Relaxed surfaces of Na3CuSc2In2S8 (P2/m)

Miller indices refer to the conventional cell with roughly a = 6.5 Å, b = 3.8 Å, c = 25.9 Å, beta = 90.1°. A slab's termination, or an adsorbate's site, needn't be the most stable one. Unless it was free, the lattice is the bulk crystal's, which may come from another functional.

A (102) slab with CO added as an adsorbate (1 C, 8 Cu, 16 In, 24 Na, 1 O, 64 S and 16 Sc atoms), relaxed in r2SCAN+rVV10 with the first 65 atoms held:
130
Lattice="7.5354 0 0 0 28.8354 0 0 0 26.5379" pbc="T T F"
Na 0 0.367 6.08
S 1.867 2.334 6.155
S 5.668 2.334 6.155
In 0 3.898 6.804
In 3.768 3.859 6.809
S 1.896 5.753 6.958
S 5.64 5.753 6.958
Na 0 7.931 7.08
Na 3.768 7.938 7.067
S 1.883 10.084 7.287
S 5.652 10.084 7.287
S 0 16.818 7.505
S 3.768 16.818 7.505
Sc 0 11.645 7.89
Sc 3.768 11.646 7.889
S 1.884 13.488 7.975
S 5.652 13.488 7.975
Sc 1.884 18.417 7.997
Sc 5.651 18.417 7.997
S 0 20.231 8.012
S 3.768 20.231 8.012
Na 1.882 22.375 8.038
Na 5.654 22.375 8.038
S 0 24.564 8.091
S 3.768 24.557 8.101
Cu 0 14.736 8.46
Cu 3.768 14.736 8.46
In 1.889 26.166 8.726
In 5.646 26.166 8.726
S 0 28.026 8.679
S 3.768 28.01 8.804
Na 1.927 1.42 8.891
Na 5.608 1.42 8.891
S 0 3.614 9.367
S 3.768 3.607 9.364
In 1.881 5.441 9.571
In 5.655 5.441 9.571
Cu 0 17.015 9.834
Cu 3.768 17.015 9.834
S 0 7.22 9.942
S 3.768 7.217 9.92
Na 1.885 9.331 10.022
Na 5.65 9.331 10.022
S 0 11.451 10.347
S 3.768 11.453 10.345
S 1.884 18.221 10.464
S 5.652 18.221 10.464
Sc 1.884 13.262 10.564
Sc 5.651 13.262 10.564
Sc 0 20.048 10.587
Sc 3.768 20.049 10.586
S 0 14.975 10.865
S 3.768 14.975 10.865
S 1.884 21.787 10.881
S 5.651 21.787 10.881
Na 0 23.893 10.914
Na 3.768 23.902 10.919
S 1.863 26.015 11.262
S 5.672 26.015 11.262
In 0 27.863 11.498
In 3.768 27.862 11.456
S 1.875 0.79 11.752
S 5.66 0.79 11.752
Na 0 2.953 12.016
Na 3.768 2.952 12.022
S 1.892 5.115 12.285
S 5.643 5.115 12.285
In 3.768 6.877 12.541
In 0 6.878 12.581
S 1.904 8.726 12.775
S 5.631 8.726 12.775
Na 0.003 10.842 13.118
Na 3.765 10.85 13.123
S 1.884 12.96 13.155
S 5.652 12.954 13.16
S 3.769 19.764 13.177
S 7.534 19.764 13.177
Sc 3.777 14.7 13.454
Sc 7.526 14.7 13.455
Sc 1.884 21.478 13.474
Sc 5.652 21.48 13.473
S 1.884 16.529 13.58
S 5.651 16.511 13.558
S 0 23.289 13.692
S 3.767 23.291 13.69
Na 1.882 25.413 14.013
Na 5.653 25.413 14.013
S 0 27.526 14.119
S 3.768 27.523 14.097
Cu 3.785 17.722 14.217
Cu 7.518 17.723 14.217
In 1.887 0.467 14.465
In 5.648 0.467 14.465
S 0 2.302 14.674
S 3.768 2.295 14.671
Na 1.841 4.488 15.144
Na 5.694 4.488 15.144
S 0 6.731 15.234
In 1.877 8.574 15.31
In 5.658 8.574 15.309
S 3.768 6.713 15.356
Cu 0 20.01 15.576
Cu 3.768 20.01 15.576
S 0 10.184 15.94
S 3.768 10.171 15.952
Na 1.885 12.361 15.989
Na 5.651 12.367 15.991
S 0.013 14.505 16.028
S 3.755 14.504 16.028
Sc 1.884 16.319 16.035
Sc 5.651 16.325 16.081
S 1.884 21.258 16.066
S 5.651 21.259 16.066
Sc 0 23.1 16.147
Sc 3.768 23.101 16.147
S 0.013 17.936 16.541
S 3.755 17.935 16.541
S 1.884 24.663 16.75
S 5.651 24.663 16.75
Na 0 26.81 16.97
Na 3.768 26.817 16.957
S 1.872 0.157 17.079
S 5.663 0.157 17.079
In 3.768 2.012 17.233
In 0 2.051 17.228
S 1.9 3.575 17.885
S 5.635 3.575 17.885
Na 3.768 5.543 17.95
C 5.648 16.068 18.464
O 5.644 16.032 19.59

A (102) slab with CO added as an adsorbate (1 C, 8 Cu, 16 In, 24 Na, 1 O, 64 S and 16 Sc atoms), relaxed in r2SCAN+rVV10 with the first 65 atoms held:
130
Lattice="7.5354 0 0 0 28.8354 0 0 0 26.5379" pbc="T T F"
Na 0 0.367 6.08
S 1.867 2.334 6.155
S 5.668 2.334 6.155
In 0 3.898 6.804
In 3.768 3.859 6.809
S 1.896 5.753 6.958
S 5.64 5.753 6.958
Na 0 7.931 7.08
Na 3.768 7.938 7.067
S 1.883 10.084 7.287
S 5.652 10.084 7.287
S 0 16.818 7.505
S 3.768 16.818 7.505
Sc 0 11.645 7.89
Sc 3.768 11.646 7.889
S 1.884 13.488 7.975
S 5.652 13.488 7.975
Sc 1.884 18.417 7.997
Sc 5.651 18.417 7.997
S 0 20.231 8.012
S 3.768 20.231 8.012
Na 1.882 22.375 8.038
Na 5.654 22.375 8.038
S 0 24.564 8.091
S 3.768 24.557 8.101
Cu 0 14.736 8.46
Cu 3.768 14.736 8.46
In 1.889 26.166 8.726
In 5.646 26.166 8.726
S 0 28.026 8.679
S 3.768 28.01 8.804
Na 1.927 1.42 8.891
Na 5.608 1.42 8.891
S 0 3.614 9.367
S 3.768 3.607 9.364
In 1.881 5.441 9.571
In 5.655 5.441 9.571
Cu 0 17.015 9.834
Cu 3.768 17.015 9.834
S 0 7.22 9.942
S 3.768 7.217 9.92
Na 1.885 9.331 10.022
Na 5.65 9.331 10.022
S 0 11.451 10.347
S 3.768 11.453 10.345
S 1.884 18.221 10.464
S 5.652 18.221 10.464
Sc 1.884 13.262 10.564
Sc 5.651 13.262 10.564
Sc 0 20.048 10.587
Sc 3.768 20.049 10.586
S 0 14.975 10.865
S 3.768 14.975 10.865
S 1.884 21.787 10.881
S 5.651 21.787 10.881
Na 0 23.893 10.914
Na 3.768 23.902 10.919
S 1.863 26.015 11.262
S 5.672 26.015 11.262
In 0 27.863 11.498
In 3.768 27.862 11.456
S 1.875 0.79 11.752
S 5.66 0.79 11.752
Na 0 2.953 12.016
Na 3.768 2.952 12.022
S 1.892 5.115 12.285
S 5.643 5.115 12.285
In 3.768 6.876 12.54
In 0 6.877 12.58
S 1.904 8.726 12.775
S 5.631 8.725 12.775
Na 0 10.838 13.119
Na 3.768 10.846 13.124
S 1.884 12.954 13.157
S 5.652 12.954 13.157
S 0 19.77 13.167
S 3.768 19.767 13.178
Sc 0 14.692 13.45
Sc 3.768 14.693 13.45
Sc 1.893 21.489 13.476
Sc 5.642 21.489 13.476
S 1.885 16.521 13.576
S 5.65 16.521 13.576
S 0 23.295 13.696
S 3.768 23.285 13.69
Na 1.89 25.404 14.016
Na 5.645 25.404 14.016
S 0 27.523 14.121
S 3.768 27.522 14.1
Cu 0 17.727 14.2
Cu 3.768 17.733 14.213
In 1.886 0.465 14.464
In 5.649 0.465 14.464
S 0 2.301 14.674
S 3.768 2.294 14.671
Na 1.841 4.487 15.143
Na 5.694 4.487 15.143
S 0 6.73 15.235
In 1.877 8.573 15.31
In 5.658 8.573 15.31
S 3.768 6.713 15.358
Cu 0 19.987 15.557
Cu 3.767 20.011 15.588
S 0 10.183 15.939
S 3.768 10.171 15.951
Na 1.884 12.365 15.998
Na 5.651 12.365 15.998
S 0 14.508 16.026
S 3.768 14.508 16.027
Sc 1.884 16.321 16.04
Sc 5.652 16.321 16.04
S 1.869 21.244 16.062
S 5.667 21.244 16.063
Sc 0 23.092 16.144
Sc 3.768 23.108 16.201
S 0 17.917 16.536
S 3.768 17.923 16.54
S 1.873 24.667 16.77
S 5.662 24.667 16.77
Na 0 26.816 16.974
Na 3.768 26.822 16.955
S 1.872 0.158 17.081
S 5.663 0.158 17.081
In 3.768 2.012 17.232
In 0 2.051 17.227
S 1.9 3.575 17.885
S 5.635 3.575 17.885
Na 3.768 5.542 17.951
C 3.767 22.263 18.453
O 3.767 21.851 19.5

A (102) slab with CO added as an adsorbate (1 C, 8 Cu, 16 In, 24 Na, 1 O, 64 S and 16 Sc atoms), relaxed in r2SCAN+rVV10 with the first 65 atoms held:
130
Lattice="7.5354 0 0 0 28.8354 0 0 0 26.5379" pbc="T T F"
Na 0 0.367 6.08
S 1.867 2.334 6.155
S 5.668 2.334 6.155
In 0 3.898 6.804
In 3.768 3.859 6.809
S 1.896 5.753 6.958
S 5.64 5.753 6.958
Na 0 7.931 7.08
Na 3.768 7.938 7.067
S 1.883 10.084 7.287
S 5.652 10.084 7.287
S 0 16.818 7.505
S 3.768 16.818 7.505
Sc 0 11.645 7.89
Sc 3.768 11.646 7.889
S 1.884 13.488 7.975
S 5.652 13.488 7.975
Sc 1.884 18.417 7.997
Sc 5.651 18.417 7.997
S 0 20.231 8.012
S 3.768 20.231 8.012
Na 1.882 22.375 8.038
Na 5.654 22.375 8.038
S 0 24.564 8.091
S 3.768 24.557 8.101
Cu 0 14.736 8.46
Cu 3.768 14.736 8.46
In 1.889 26.166 8.726
In 5.646 26.166 8.726
S 0 28.026 8.679
S 3.768 28.01 8.804
Na 1.927 1.42 8.891
Na 5.608 1.42 8.891
S 0 3.614 9.367
S 3.768 3.607 9.364
In 1.881 5.441 9.571
In 5.655 5.441 9.571
Cu 0 17.015 9.834
Cu 3.768 17.015 9.834
S 0 7.22 9.942
S 3.768 7.217 9.92
Na 1.885 9.331 10.022
Na 5.65 9.331 10.022
S 0 11.451 10.347
S 3.768 11.453 10.345
S 1.884 18.221 10.464
S 5.652 18.221 10.464
Sc 1.884 13.262 10.564
Sc 5.651 13.262 10.564
Sc 0 20.048 10.587
Sc 3.768 20.049 10.586
S 0 14.975 10.865
S 3.768 14.975 10.865
S 1.884 21.787 10.881
S 5.651 21.787 10.881
Na 0 23.893 10.914
Na 3.768 23.902 10.919
S 1.863 26.015 11.262
S 5.672 26.015 11.262
In 0 27.863 11.498
In 3.768 27.862 11.456
S 1.875 0.79 11.752
S 5.66 0.79 11.752
Na 0 2.953 12.016
Na 3.768 2.952 12.022
S 1.889 5.114 12.282
S 5.643 5.114 12.281
In 3.765 6.875 12.546
In 7.533 6.877 12.577
S 1.897 8.727 12.774
S 5.631 8.728 12.773
Na 3.765 10.844 13.125
Na 7.533 10.837 13.12
S 1.882 12.953 13.158
S 5.651 12.953 13.157
S 0 19.765 13.173
S 3.768 19.765 13.172
Sc 3.767 14.692 13.451
Sc 7.534 14.692 13.451
Sc 1.884 21.478 13.474
Sc 5.652 21.478 13.474
S 1.883 16.52 13.576
S 5.651 16.52 13.576
S 0.001 23.288 13.693
S 3.768 23.29 13.691
Na 1.884 25.411 14.015
Na 5.655 25.411 14.015
S 0.003 27.526 14.12
S 3.77 27.524 14.098
Cu -0.001 17.728 14.207
Cu 3.767 17.728 14.207
In 1.891 0.468 14.464
In 5.652 0.467 14.466
S 0.006 2.302 14.674
S 3.774 2.296 14.671
Na 1.849 4.489 15.145
Na 5.692 4.483 15.137
S 7.53 6.727 15.233
S 3.763 6.708 15.329
In 1.871 8.571 15.308
In 5.65 8.571 15.306
Cu 0.001 20.001 15.581
Cu 3.768 20.001 15.581
S 7.528 10.177 15.946
S 3.762 10.164 15.956
Na 1.881 12.362 16.001
Na 5.648 12.363 16.001
S 3.767 14.507 16.027
S 7.534 14.507 16.027
Sc 1.883 16.321 16.041
Sc 5.651 16.321 16.041
S 1.885 21.253 16.065
S 5.652 21.253 16.065
Sc 0.001 23.095 16.149
Sc 3.769 23.096 16.148
S 3.767 17.92 16.536
S 7.535 17.92 16.536
S 1.886 24.659 16.751
S 5.653 24.659 16.751
Na 0.002 26.808 16.971
Na 3.772 26.814 16.958
S 1.878 0.161 17.082
S 5.666 0.16 17.08
In 3.777 2.017 17.232
In 0.019 2.052 17.228
S 1.92 3.589 17.88
S 5.656 3.572 17.885
Na 3.8 5.601 17.978
C 6.105 6.735 18.685
O 7.189 6.897 18.94

A (102) slab with CO added as an adsorbate (1 C, 8 Cu, 16 In, 24 Na, 1 O, 64 S and 16 Sc atoms), relaxed in r2SCAN+rVV10 with the first 65 atoms held:
130
Lattice="7.5354 0 0 0 28.8354 0 0 0 26.5379" pbc="T T F"
Na 0 0.367 6.08
S 1.867 2.334 6.155
S 5.668 2.334 6.155
In 0 3.898 6.804
In 3.768 3.859 6.809
S 1.896 5.753 6.958
S 5.64 5.753 6.958
Na 0 7.931 7.08
Na 3.768 7.938 7.067
S 1.883 10.084 7.287
S 5.652 10.084 7.287
S 0 16.818 7.505
S 3.768 16.818 7.505
Sc 0 11.645 7.89
Sc 3.768 11.646 7.889
S 1.884 13.488 7.975
S 5.652 13.488 7.975
Sc 1.884 18.417 7.997
Sc 5.651 18.417 7.997
S 0 20.231 8.012
S 3.768 20.231 8.012
Na 1.882 22.375 8.038
Na 5.654 22.375 8.038
S 0 24.564 8.091
S 3.768 24.557 8.101
Cu 0 14.736 8.46
Cu 3.768 14.736 8.46
In 1.889 26.166 8.726
In 5.646 26.166 8.726
S 0 28.026 8.679
S 3.768 28.01 8.804
Na 1.927 1.42 8.891
Na 5.608 1.42 8.891
S 0 3.614 9.367
S 3.768 3.607 9.364
In 1.881 5.441 9.571
In 5.655 5.441 9.571
Cu 0 17.015 9.834
Cu 3.768 17.015 9.834
S 0 7.22 9.942
S 3.768 7.217 9.92
Na 1.885 9.331 10.022
Na 5.65 9.331 10.022
S 0 11.451 10.347
S 3.768 11.453 10.345
S 1.884 18.221 10.464
S 5.652 18.221 10.464
Sc 1.884 13.262 10.564
Sc 5.651 13.262 10.564
Sc 0 20.048 10.587
Sc 3.768 20.049 10.586
S 0 14.975 10.865
S 3.768 14.975 10.865
S 1.884 21.787 10.881
S 5.651 21.787 10.881
Na 0 23.893 10.914
Na 3.768 23.902 10.919
S 1.863 26.015 11.262
S 5.672 26.015 11.262
In 0 27.863 11.498
In 3.768 27.862 11.456
S 1.875 0.79 11.752
S 5.66 0.79 11.752
Na 0 2.953 12.016
Na 3.768 2.952 12.022
S 1.891 5.115 12.285
S 5.644 5.115 12.285
In 3.768 6.876 12.543
In 0 6.877 12.58
S 1.903 8.726 12.773
S 5.632 8.726 12.773
Na 0 10.838 13.118
Na 3.768 10.845 13.124
S 1.884 12.954 13.157
S 5.652 12.954 13.157
S 0 19.765 13.172
S 3.768 19.765 13.172
Sc 0 14.692 13.451
Sc 3.768 14.692 13.451
Sc 1.884 21.477 13.474
Sc 5.652 21.477 13.474
S 1.884 16.52 13.575
S 5.652 16.52 13.575
S 0 23.287 13.693
S 3.768 23.289 13.691
Na 1.882 25.41 14.014
Na 5.653 25.41 14.014
S 0 27.525 14.118
S 3.768 27.523 14.096
Cu 0 17.727 14.207
Cu 3.768 17.727 14.206
In 1.887 0.466 14.464
In 5.649 0.466 14.464
S 0 2.302 14.676
S 3.768 2.295 14.672
Na 1.843 4.487 15.15
Na 5.693 4.487 15.149
S 0 6.732 15.235
S 3.768 6.713 15.345
In 1.877 8.575 15.307
In 5.659 8.575 15.307
Cu 0 20.001 15.577
Cu 3.768 20.001 15.577
S 0 10.186 15.937
S 3.768 10.17 15.951
Na 1.885 12.365 16
Na 5.651 12.365 16
S 0 14.508 16.026
S 3.768 14.508 16.026
Sc 1.884 16.322 16.041
Sc 5.652 16.322 16.041
S 1.884 21.252 16.064
S 5.651 21.252 16.064
Sc 0 23.093 16.148
Sc 3.768 23.094 16.148
S 0 17.921 16.535
S 3.768 17.921 16.535
S 1.884 24.657 16.751
S 5.651 24.657 16.751
Na 0 26.804 16.97
Na 3.768 26.81 16.956
S 1.873 0.152 17.078
S 5.663 0.152 17.078
In 0.001 2.045 17.23
In 3.768 2.006 17.232
S 1.902 3.567 17.892
S 5.635 3.568 17.891
Na 3.767 5.593 17.96
C 3.784 4.909 20.461
O 3.792 4.269 21.386

A (102) slab (8 Cu, 16 In, 24 Na, 64 S and 16 Sc atoms), relaxed in HSE06+D4 with the first 65 atoms held:
128
Lattice="7.5354 0 0 0 28.8354 0 0 0 26.5379" pbc="T T F"
Na 0 0.367 6.08
S 1.867 2.334 6.155
S 5.668 2.334 6.155
In 0 3.898 6.804
In 3.768 3.859 6.809
S 1.896 5.753 6.958
S 5.64 5.753 6.958
Na 0 7.931 7.08
Na 3.768 7.938 7.067
S 1.883 10.084 7.287
S 5.652 10.084 7.287
S 0 16.818 7.505
S 3.768 16.818 7.505
Sc 0 11.645 7.89
Sc 3.768 11.646 7.889
S 1.884 13.488 7.975
S 5.652 13.488 7.975
Sc 1.884 18.417 7.997
Sc 5.651 18.417 7.997
S 0 20.231 8.012
S 3.768 20.231 8.012
Na 1.882 22.375 8.038
Na 5.654 22.375 8.038
S 0 24.564 8.091
S 3.768 24.557 8.101
Cu 0 14.736 8.46
Cu 3.768 14.736 8.46
In 1.889 26.166 8.726
In 5.646 26.166 8.726
S 0 28.026 8.679
S 3.768 28.01 8.804
Na 1.927 1.42 8.891
Na 5.608 1.42 8.891
S 0 3.614 9.367
S 3.768 3.607 9.364
In 1.881 5.441 9.571
In 5.655 5.441 9.571
Cu 0 17.015 9.834
Cu 3.768 17.015 9.834
S 0 7.22 9.942
S 3.768 7.217 9.92
Na 1.885 9.331 10.022
Na 5.65 9.331 10.022
S 0 11.451 10.347
S 3.768 11.453 10.345
S 1.884 18.221 10.464
S 5.652 18.221 10.464
Sc 1.884 13.262 10.564
Sc 5.651 13.262 10.564
Sc 0 20.048 10.587
Sc 3.768 20.049 10.586
S 0 14.975 10.865
S 3.768 14.975 10.865
S 1.884 21.787 10.881
S 5.651 21.787 10.881
Na 0 23.893 10.914
Na 3.768 23.902 10.919
S 1.863 26.015 11.262
S 5.672 26.015 11.262
In 0 27.863 11.498
In 3.768 27.862 11.456
S 1.875 0.79 11.752
S 5.66 0.79 11.752
Na 0 2.953 12.016
Na 3.768 2.952 12.022
S 1.893 5.123 12.258
S 5.642 5.123 12.258
In 3.768 6.872 12.517
In 0 6.874 12.552
S 1.907 8.712 12.746
S 5.629 8.712 12.746
Na 0 10.828 13.096
Na 3.768 10.836 13.101
S 1.884 12.948 13.129
S 5.652 12.948 13.129
S 0 19.789 13.145
S 3.768 19.789 13.145
Sc 0 14.679 13.414
Sc 3.768 14.679 13.413
Sc 1.884 21.481 13.45
Sc 5.652 21.481 13.45
S 1.884 16.48 13.529
S 5.652 16.48 13.529
S 0 23.279 13.666
S 3.768 23.281 13.664
Na 1.882 25.413 13.993
Na 5.653 25.413 13.993
Cu 0 17.733 14.143
Cu 3.768 17.733 14.143
S 0 27.532 14.091
S 3.768 27.527 14.067
In 1.888 0.462 14.429
In 5.648 0.462 14.429
S 0 2.289 14.64
S 3.768 2.28 14.637
Na 1.836 4.484 15.109
Na 5.699 4.484 15.109
S 0 6.732 15.179
S 3.768 6.715 15.31
In 1.878 8.567 15.261
In 5.657 8.567 15.261
Cu 0 19.972 15.609
Cu 3.768 19.972 15.609
S 0 10.163 15.889
S 3.768 10.152 15.901
Na 1.885 12.352 15.967
Na 5.651 12.352 15.967
S 0 14.496 15.973
S 3.768 14.496 15.973
Sc 1.884 16.301 15.985
Sc 5.652 16.301 15.985
S 1.884 21.286 16.029
S 5.651 21.286 16.029
Sc 0 23.104 16.11
Sc 3.768 23.105 16.109
S 0 17.869 16.503
S 3.768 17.869 16.503
S 1.884 24.66 16.705
S 5.651 24.66 16.705
Na 0 26.809 16.943
Na 3.768 26.815 16.928
S 1.871 0.158 17.023
S 5.664 0.158 17.023
In 0 2.046 17.171
In 3.768 2.002 17.175
S 1.903 3.556 17.824
S 5.632 3.556 17.824
Na 3.768 5.52 17.893

A (102) slab with CO added as an adsorbate (1 C, 8 Cu, 16 In, 24 Na, 1 O, 64 S and 16 Sc atoms), relaxed in HSE06+D4 with the first 65 atoms held:
130
Lattice="7.5354 0 0 0 28.8354 0 0 0 26.5379" pbc="T T F"
Na 0 0.367 6.08
S 1.867 2.334 6.155
S 5.668 2.334 6.155
In 0 3.898 6.804
In 3.768 3.859 6.809
S 1.896 5.753 6.958
S 5.64 5.753 6.958
Na 0 7.931 7.08
Na 3.768 7.938 7.067
S 1.883 10.084 7.287
S 5.652 10.084 7.287
S 0 16.818 7.505
S 3.768 16.818 7.505
Sc 0 11.645 7.89
Sc 3.768 11.646 7.889
S 1.884 13.488 7.975
S 5.652 13.488 7.975
Sc 1.884 18.417 7.997
Sc 5.651 18.417 7.997
S 0 20.231 8.012
S 3.768 20.231 8.012
Na 1.882 22.375 8.038
Na 5.654 22.375 8.038
S 0 24.564 8.091
S 3.768 24.557 8.101
Cu 0 14.736 8.46
Cu 3.768 14.736 8.46
In 1.889 26.166 8.726
In 5.646 26.166 8.726
S 0 28.026 8.679
S 3.768 28.01 8.804
Na 1.927 1.42 8.891
Na 5.608 1.42 8.891
S 0 3.614 9.367
S 3.768 3.607 9.364
In 1.881 5.441 9.571
In 5.655 5.441 9.571
Cu 0 17.015 9.834
Cu 3.768 17.015 9.834
S 0 7.22 9.942
S 3.768 7.217 9.92
Na 1.885 9.331 10.022
Na 5.65 9.331 10.022
S 0 11.451 10.347
S 3.768 11.453 10.345
S 1.884 18.221 10.464
S 5.652 18.221 10.464
Sc 1.884 13.262 10.564
Sc 5.651 13.262 10.564
Sc 0 20.048 10.587
Sc 3.768 20.049 10.586
S 0 14.975 10.865
S 3.768 14.975 10.865
S 1.884 21.787 10.881
S 5.651 21.787 10.881
Na 0 23.893 10.914
Na 3.768 23.902 10.919
S 1.863 26.015 11.262
S 5.672 26.015 11.262
In 0 27.863 11.498
In 3.768 27.862 11.456
S 1.875 0.79 11.752
S 5.66 0.79 11.752
Na 0 2.953 12.016
Na 3.768 2.952 12.022
S 1.893 5.122 12.258
S 5.642 5.122 12.258
In 3.768 6.871 12.517
In 0 6.873 12.552
S 1.907 8.712 12.746
S 5.629 8.712 12.746
Na 0 10.828 13.095
Na 3.768 10.836 13.101
S 1.884 12.948 13.129
S 5.652 12.948 13.129
S 0 19.794 13.141
S 3.768 19.79 13.147
Sc 0 14.68 13.413
Sc 3.768 14.68 13.413
Sc 1.892 21.491 13.45
Sc 5.643 21.491 13.45
S 1.884 16.481 13.529
S 5.651 16.481 13.529
S 0 23.286 13.667
S 3.768 23.277 13.663
Na 1.889 25.406 13.994
Na 5.646 25.406 13.994
Cu 0 17.736 14.138
Cu 3.768 17.734 14.143
S 0 27.53 14.092
S 3.768 27.527 14.069
In 1.887 0.461 14.429
In 5.649 0.461 14.429
S 0 2.289 14.64
S 3.768 2.279 14.637
Na 1.836 4.484 15.108
Na 5.699 4.484 15.108
S 0 6.732 15.179
S 3.768 6.714 15.31
In 1.878 8.567 15.26
In 5.657 8.567 15.26
Cu 0 19.961 15.596
Cu 3.767 19.98 15.602
S 0 10.163 15.888
S 3.768 10.152 15.901
Na 1.885 12.354 15.965
Na 5.651 12.354 15.965
S 0 14.497 15.973
S 3.768 14.498 15.974
Sc 1.884 16.303 15.984
Sc 5.651 16.303 15.984
S 1.87 21.28 16.024
S 5.665 21.28 16.025
Sc 0 23.101 16.104
Sc 3.768 23.117 16.158
S 0 17.866 16.505
S 3.768 17.875 16.504
S 1.873 24.67 16.724
S 5.662 24.669 16.724
Na 0 26.819 16.945
Na 3.768 26.824 16.922
S 1.871 0.161 17.025
S 5.664 0.161 17.025
In 0 2.048 17.171
In 3.768 2.005 17.175
S 1.903 3.558 17.825
S 5.632 3.558 17.825
Na 3.768 5.523 17.891
C 3.767 22.303 18.439
O 3.767 21.914 19.488
